Relaxed structures: amorphous Hf69Si23Al8 oxide

A learned potential made each cell by melting and quenching, and DFT then relaxed it at 0 K.

A cell of the glass, with its volume free (Al2Hf23O65Si8), relaxed in r2SCAN+rVV10:
98
Lattice="10.7113 0 0 0 10.7113 0 0 0 10.7113" pbc="T T T"
Hf 9.44 7.227 0.158
O 9.764 10.267 0.302
O 10.481 5.369 0.532
O 2.275 6.095 0.486
Hf 8.873 4.099 0.673
O 4.798 10.627 0.661
O 6.877 3.482 0.802
Si 1.298 4.82 0.759
O 2.314 1.15 0.88
O 7.977 5.923 0.869
O 3.148 8.614 0.875
Hf 6.068 1.48 0.982
O 9.762 2.148 0.987
Si 5.553 4.467 0.997
O 0.438 7.972 1.035
O 4.485 3.219 1.161
O 5.755 7.951 1.284
Hf 3.923 6.862 1.497
O 8.705 8.171 1.838
Hf 3.38 10.436 2.234
O 1.371 4.315 2.285
O 5.65 5.481 2.251
O 7.471 0.814 2.504
Hf 7.107 7.087 2.567
Hf 10.405 8.946 2.601
O 9.004 3.869 2.729
O 5.077 1.285 2.805
Hf 9.164 1.801 2.895
O 1.558 9.794 2.925
O 3.232 6.417 3.235
O 4.677 9.493 3.418
O 10.003 0.065 3.469
O 0.433 2.335 3.804
Si 1.259 3.808 3.806
O 2.861 0.991 3.921
O 7.364 8.71 3.946
Hf 6.299 10.427 3.948
O 8.28 6.211 4.013
O 10.557 7.843 4.189
O 2.759 3.763 4.416
O 5.805 6.845 4.381
Hf 1.074 0.443 4.5
Hf 4.375 2.306 4.52
O 5.351 4.002 4.542
O 8.131 2.594 4.658
Hf 9.042 4.541 4.651
O 0.258 4.747 4.671
Hf 4.252 5.651 4.738
O 5.659 0.935 5.442
Hf 7.296 7.18 5.658
O 8.483 0.332 5.829
Si 10.7 8.157 5.753
O 0.743 9.596 5.971
Si 8.166 1.859 6.114
O 3.476 7.493 6.178
O 1.145 1.275 6.363
O 8.179 5.33 6.406
O 9.158 8.25 6.368
O 6.71 9.096 6.42
O 0.83 6.983 6.494
O 3.857 2.498 6.582
O 3.79 5.074 6.69
O 9.414 2.796 6.75
Al 8.311 9.714 6.936
O 3.726 10.401 6.898
O 5.85 6.794 7.074
O 7.022 2.242 7.241
Si 2.244 7.243 7.222
Al 0.348 2.501 7.347
O 1.464 3.793 7.256
Si 3.049 3.753 7.279
Hf 4.884 8.721 7.252
Hf 5.006 1.195 7.795
Hf 1.855 10.647 7.82
Hf 7.862 4.036 7.929
O 2.228 8.663 8.048
O 5.688 10.152 8.535
O 8.8 10.368 8.459
Hf 4.69 5.796 8.569
O 2.564 6.4 8.582
O 6.295 4.683 8.737
O 3.124 1.213 8.771
O 0.411 1.508 8.784
O 3.641 3.887 8.805
O 4.79 7.852 9.155
O 10.612 7.507 9.309
O 9.057 3.878 9.416
O 5.342 1.942 9.72
O 1.356 10.043 9.788
Hf 1.679 7.991 10.044
O 7.863 8.515 10.038
Si 8.51 10.051 10.007
Hf 3.354 2.495 10.316
Hf 5.788 9.169 10.388
O 7.223 0.128 10.625
O 1.585 3.513 10.56
Hf 0.512 0.986 10.66
O 4.835 5.531 10.678

A cell of the glass, with its volume free (Al4Hf23O66Si7), relaxed in r2SCAN+rVV10:
100
Lattice="10.5605 0 0 0 10.5605 0 0 0 10.5605" pbc="T T T"
O 2.169 3.428 0.07
O 7.846 5.542 0.086
Hf 6.953 3.525 0.176
O 6.179 7.581 0.802
O 8.584 7.972 0.848
O 6.214 1.657 0.95
O 10.514 4.673 1.067
Hf 10.221 6.628 1.122
O 3.484 1.4 1.264
Al 4.686 6.586 1.302
O 5.773 4.744 1.51
Al 7.267 9.183 1.509
O 10.513 2.113 1.617
O 3.234 5.434 1.55
Hf 3.425 10.085 1.634
O 7.905 3.106 1.911
O 3.792 7.993 2.147
O 1.349 9.819 2.096
O 8.37 10.521 2.098
O 5.624 9.99 2.228
O 1.127 6.878 2.553
Hf 10.268 0.388 2.721
Hf 9.585 3.845 2.757
O 9.05 5.924 2.824
Hf 7.01 1.355 2.91
Si 5.722 4.866 3.116
O 5.388 6.45 3.187
O 7.245 8.346 3.204
Hf 2.483 5.455 3.377
Hf 5.192 8.462 3.555
O 5.235 1.972 3.695
Hf 1.57 8.466 3.678
O 9.036 1.786 3.753
O 4.27 4.314 3.836
O 0.878 4.396 3.779
O 3.366 9.805 3.817
O 6.84 4.147 3.997
O 10.149 9.196 4.039
Hf 8.487 7.275 4.283
O 0.918 0.993 4.381
O 2.935 7.06 4.583
O 6.898 0.3 4.694
Si 4.582 2.939 4.759
O 9.29 4.001 4.863
O 10.491 7.002 4.912
O 3.08 2.476 5.239
Hf 2.693 0.368 5.442
Hf 10.012 1.906 5.515
O 7.181 6.274 5.464
O 5.549 8.737 5.56
O 1.779 9.066 5.709
Hf 0.224 5.173 5.777
O 2.333 4.976 5.896
Si 5.981 10.333 5.892
Hf 7.493 4.301 5.976
O 4.565 0.49 6.129
O 5.416 3.478 6.086
O 8.457 8.208 6.226
Hf 10.363 8.744 6.268
O 9.649 0.149 6.471
O 0.601 3.203 6.532
O 8.23 2.376 6.607
Al 2.328 3.294 6.66
Hf 2.972 6.795 6.704
O 9.146 5.248 6.931
O 4.94 6.263 6.884
O 1.648 0.8 7.13
Hf 6.55 7.648 7.122
O 0.786 6.933 7.207
O 6.883 10.118 7.242
Hf 8.236 0.901 7.867
O 3.424 2.877 7.93
Hf 4.889 4.382 7.938
O 6.937 4.567 8.012
O 3.053 5.359 8.258
O 2.658 7.985 8.379
O 5.163 8.446 8.352
O 0.393 9.351 8.397
Si 0.855 0.388 8.485
O 10.033 1.239 8.853
Hf 9.087 5.181 8.901
O 7.454 7.215 8.856
Al 0.867 7.652 8.905
O 0.492 4.527 9.075
O 7.11 1.779 9.25
O 4.847 0.664 9.421
Si 3.974 8.166 9.369
O 9.886 6.898 9.55
O 1.69 1.06 9.709
O 5.005 3.644 9.825
O 8.86 3.408 9.877
Hf 3.547 2.058 9.959
O 4.151 6.684 10.13
Si 6.251 0.689 10.165
Hf 2.412 5.339 10.167
Hf 0.243 2.825 10.279
O 3.524 9.273 10.423
O 7.083 9.915 10.396
O 1.424 7.034 10.525
Si 7.47 7.132 10.477

A cell of the glass, with its volume free (Al2Hf23O65Si8), relaxed in r2SCAN+rVV10:
98
Lattice="10.8348 0 0 0 10.8348 0 0 0 10.8348" pbc="T T T"
O 8.922 9.284 0.065
O 5.251 8.053 0.195
O 0.51 9.571 0.401
O 4.367 5.569 0.787
O 1.893 1.335 0.906
Al 9.844 10.637 0.9
O 10.393 6.893 1.125
Hf 8.598 3.106 1.155
Si 4.435 7.115 1.196
O 8.274 0.866 1.262
Si 6.805 0.152 1.407
O 8.51 5.037 1.443
O 3.011 7.825 1.487
O 5.601 1.126 1.785
Si 9.279 6.295 2.084
O 10.238 2.746 2.277
O 6.827 9.77 2.436
O 10.366 0.067 2.587
O 5.34 7.027 2.594
Hf 1.23 1.486 2.681
O 8.208 7.363 2.728
O 7.223 3.058 2.872
Al 6.653 8.167 2.932
O 1.631 3.587 3.223
Hf 2.391 8.118 3.316
O 1.881 10.343 3.35
Hf 5.285 2.05 3.49
O 9.784 5.746 3.611
O 0.454 8.108 3.616
O 3.187 1.666 3.676
O 4.432 3.852 3.816
Hf 10.586 3.869 3.934
O 3.033 6.364 3.902
Hf 10.632 9.801 4.249
Si 7.493 3.609 4.412
Hf 4.818 5.749 4.361
O 3.938 8.992 4.441
O 7.026 5.18 4.545
O 0.52 1.844 4.728
O 6.592 7.862 4.668
O 5.123 0.642 4.922
Hf 2.637 3.36 4.949
Hf 8.362 6.843 4.895
Hf 3.126 10.833 4.928
O 8.967 3.394 4.955
O 9.12 8.689 5.122
O 6.482 2.61 5.185
O 0.832 4.449 5.611
O 1.22 10.015 5.724
O 3.579 4.734 6.031
Hf 5.075 8.637 6.142
O 9.625 0.049 6.208
O 5.128 6.586 6.16
O 2.552 1.67 6.296
O 6.702 9.921 6.439
O 0.21 6.983 6.48
Hf 0.46 1.056 6.624
O 2.722 7.674 6.562
Hf 6.266 1.11 6.716
Si 0.326 5.429 6.848
O 3.799 10.21 6.782
O 8.168 7.092 6.929
Hf 8.57 9.288 7.07
O 9.642 4.987 7.306
Hf 1.184 8.595 7.426
O 4.878 2.446 7.548
Hf 3.621 6.159 7.457
O 7.512 2.333 7.723
O 10.644 2.45 7.905
O 1.436 5.075 8.021
Hf 3.54 0.937 8.119
Si 8.53 5.945 8.111
O 4.682 7.972 8.114
O 1.352 10.693 8.119
O 10.103 8.856 8.293
O 7.207 5.081 8.423
O 5.482 0.265 8.457
O 8.399 0.058 8.712
Hf 6.111 3.487 8.902
O 7.179 8.745 8.851
O 4.377 5.061 9.004
Hf 9.054 2.004 9.069
O 2.164 2.03 9.175
O 1.467 7.778 9.213
Hf 0.988 3.605 9.423
O 9.286 6.551 9.383
Hf 5.088 9.291 9.487
Si 7.858 9.821 9.812
O 3.389 10.379 9.751
Hf 1.48 0.156 10.234
Hf 10.563 7.896 10.205
O 10.295 0.87 10.344
O 7.545 2.786 10.253
O 10.035 3.441 10.329
O 4.878 3.203 10.507
Si 3.916 4.498 10.504
O 2.319 4.36 10.633
O 6.589 10.404 10.703

A cell of the glass, with its volume free (Al2Hf23O65Si8), relaxed in r2SCAN+rVV10:
98
Lattice="10.5174 0 0 0 10.5174 0 0 0 10.5174" pbc="T T T"
O 4.959 4.027 0.154
O 0.384 0.472 0.527
O 6.248 1.601 0.505
O 7.921 4.331 0.565
Si 5.318 5.552 0.722
Al 9.149 0.881 0.87
O 3.849 6.158 0.997
O 8.048 7.595 1.067
O 2.711 0.666 1.324
Hf 4.458 1.877 1.307
O 1.336 6.999 1.354
Hf 9.912 8.394 1.426
O 3.926 8.647 1.603
Hf 2.37 4.965 1.707
Si 1.257 0.379 1.923
O 8.802 2.14 2.032
O 6.197 5.505 2.101
O 9.042 10.138 2.128
Hf 7.444 3.663 2.402
O 1.101 9.362 2.446
O 2.882 3.176 2.453
O 4.973 0.34 2.724
O 5.523 2.876 2.753
O 0.755 4.698 2.908
Hf 2.371 7.841 2.927
Si 4.783 9.242 2.857
Hf 7.47 6.981 2.965
O 9.514 7.328 3.022
O 6.135 8.429 2.994
O 0.716 1.33 3.108
O 8.453 5.116 3.355
O 3.449 6.062 3.411
Al 10.138 5.806 3.719
Hf 9.055 1.097 3.907
Hf 1.506 3.058 4.024
O 3.667 8.935 4.052
O 7.567 2.541 4.181
O 1.084 6.968 4.185
Hf 5.799 1.503 4.255
O 7.295 0.13 4.448
O 10.058 2.94 4.612
Si 3.659 5.653 4.969
O 7.813 7.425 5.051
O 9.696 10.024 5.217
O 2.347 4.716 5.294
O 4.422 0.473 5.473
O 2.104 2.027 5.55
O 10.073 5.348 5.53
O 5.079 5.378 5.627
O 5.269 2.74 5.796
O 5.671 8.698 5.838
Si 9.448 3.639 5.985
O 3.294 6.95 6.039
Hf 7.381 9.445 6.116
Hf 1.245 6.623 6.156
O 1.658 8.884 6.163
O 7.998 4.422 6.34
Hf 3.795 9.218 6.285
Si 0.093 9.364 6.403
O 8.73 2.088 6.466
Hf 8.434 6.498 6.642
O 10.141 7.758 6.57
Hf 3.611 1.869 6.721
Hf 6.798 2.858 7.108
O 10.487 3.483 7.243
O 6.954 0.564 7.376
Hf 4.86 6.251 7.55
O 3.131 0.183 7.692
O 6.747 6.603 7.724
O 8.194 8.446 7.728
O 10.402 10.327 7.672
O 3.202 3.626 8.005
O 1.046 5.856 8.039
O 4.539 8.397 7.995
O 5.514 4.387 8.231
Hf 9.681 1.587 8.286
O 5.242 2.032 8.411
O 1.203 1.774 8.727
Hf 1.28 3.845 8.732
O 7.891 2.986 8.787
O 8.753 5.603 8.933
O 3.409 6.555 9.041
Si 4.491 3.372 9.131
Hf 6.393 0.459 9.413
Hf 7.813 7.471 9.505
Hf 2.43 0.385 9.634
Si 8.639 4.149 9.681
Hf 1.477 6.964 9.745
O 8.531 0.644 9.774
O 10.05 3.3 9.8
O 2.303 8.846 9.825
O 6.476 9.018 9.86
O 10.069 7.827 9.984
Hf 4.444 8.307 10.009
O 4.422 10.426 10.015
O 3.421 2.358 10.074
O 5.913 6.602 10.154
O 1.61 4.909 10.405

A cell of the glass, with its volume free (Al2Hf23O65Si8), relaxed in r2SCAN+rVV10:
98
Lattice="10.7352 0 0 0 10.7352 0 0 0 10.7352" pbc="T T T"
O 9.323 0.756 0.037
Hf 7.249 5.869 0.196
O 0.521 6.417 0.571
Hf 10.337 4.699 0.731
Si 0.494 8.01 0.66
Hf 5.623 8.58 0.72
O 8.676 3.302 0.916
O 4.66 1.56 1.243
O 9.799 8.609 1.19
O 3.864 9.642 1.209
O 7.436 7.619 1.257
Hf 8.483 10.341 1.471
O 6.479 5.009 1.787
O 1.533 8.617 1.752
Hf 1.423 0.043 1.862
O 8.967 5.499 1.999
O 4.731 7.239 2.001
O 0.78 4.037 2.097
O 6.313 9.955 2.327
O 7.875 1.39 2.449
O 3.43 4.084 2.443
O 10.319 0.327 2.491
O 2.089 1.803 2.613
Hf 8.905 7.414 2.79
Hf 5.74 1.334 2.86
Si 2.024 3.428 2.85
Hf 7.925 3.704 2.852
Hf 4.853 5.331 2.952
Hf 3.243 8.394 2.986
O 6.078 3.251 3.41
O 8.595 9.466 3.456
O 2.364 10.213 3.532
O 3.176 6.441 3.701
O 10.587 7.147 3.822
O 7.209 7.287 3.89
Hf 9.206 0.793 4.209
O 9.296 2.812 4.189
O 4.407 1.13 4.252
Hf 6.589 9.213 4.269
O 1.753 3.294 4.452
O 4.633 8.834 4.465
O 6.941 0.513 4.599
O 8.039 4.924 4.59
Hf 2.557 1.299 4.671
O 5.119 5.815 4.931
O 0.344 0.806 5.163
O 2.435 7.924 5.341
Si 3.568 6.505 5.396
Hf 0.59 6.896 5.595
Al 9.1 3.913 5.681
O 10.712 4.827 5.848
Hf 7.181 6.307 5.766
O 2.383 5.52 5.971
O 8.771 0.048 6.085
Al 1.599 3.936 6.155
O 7.076 8.4 6.156
O 2.34 10.632 6.193
O 3.09 2.64 6.297
O 9.252 7.081 6.299
O 0.065 9.046 6.307
O 7.913 2.677 6.401
Si 0.705 10.542 6.426
Hf 3.779 9.196 6.515
Hf 6.85 0.93 6.574
O 5.206 10.511 6.697
O 4.248 7.168 6.855
Hf 8.783 9.003 7.075
O 8.532 4.892 7.211
O 5.543 2.495 7.321
O 6.177 5.526 7.304
Si 3.951 2.755 7.669
O 1.057 3.237 7.704
O 0.351 0.403 7.893
O 0.845 6.89 7.892
Hf 7.041 3.746 8.081
O 2.622 9.007 8.118
O 7.458 10.37 8.129
Hf 9.686 6.232 8.22
O 3.842 4.237 8.283
Hf 4.701 5.986 8.667
O 8.864 7.901 8.737
O 3.265 1.713 8.777
Si 1.901 7.783 8.853
Hf 1.173 1.804 8.991
O 8.281 2.587 9.122
O 3.004 6.774 9.447
Si 6.48 10.485 9.408
O 5.845 1.198 9.611
O 5.074 9.608 9.628
O 6.183 4.633 9.685
O 9.02 5.418 9.938
O 0.915 8.535 9.934
O 5.815 7.064 10.062
O 10.674 2.945 10.235
Si 9.13 2.299 10.431
Hf 4.015 0.541 10.485
O 1.929 0.718 10.725
O 7.257 9.84 10.677
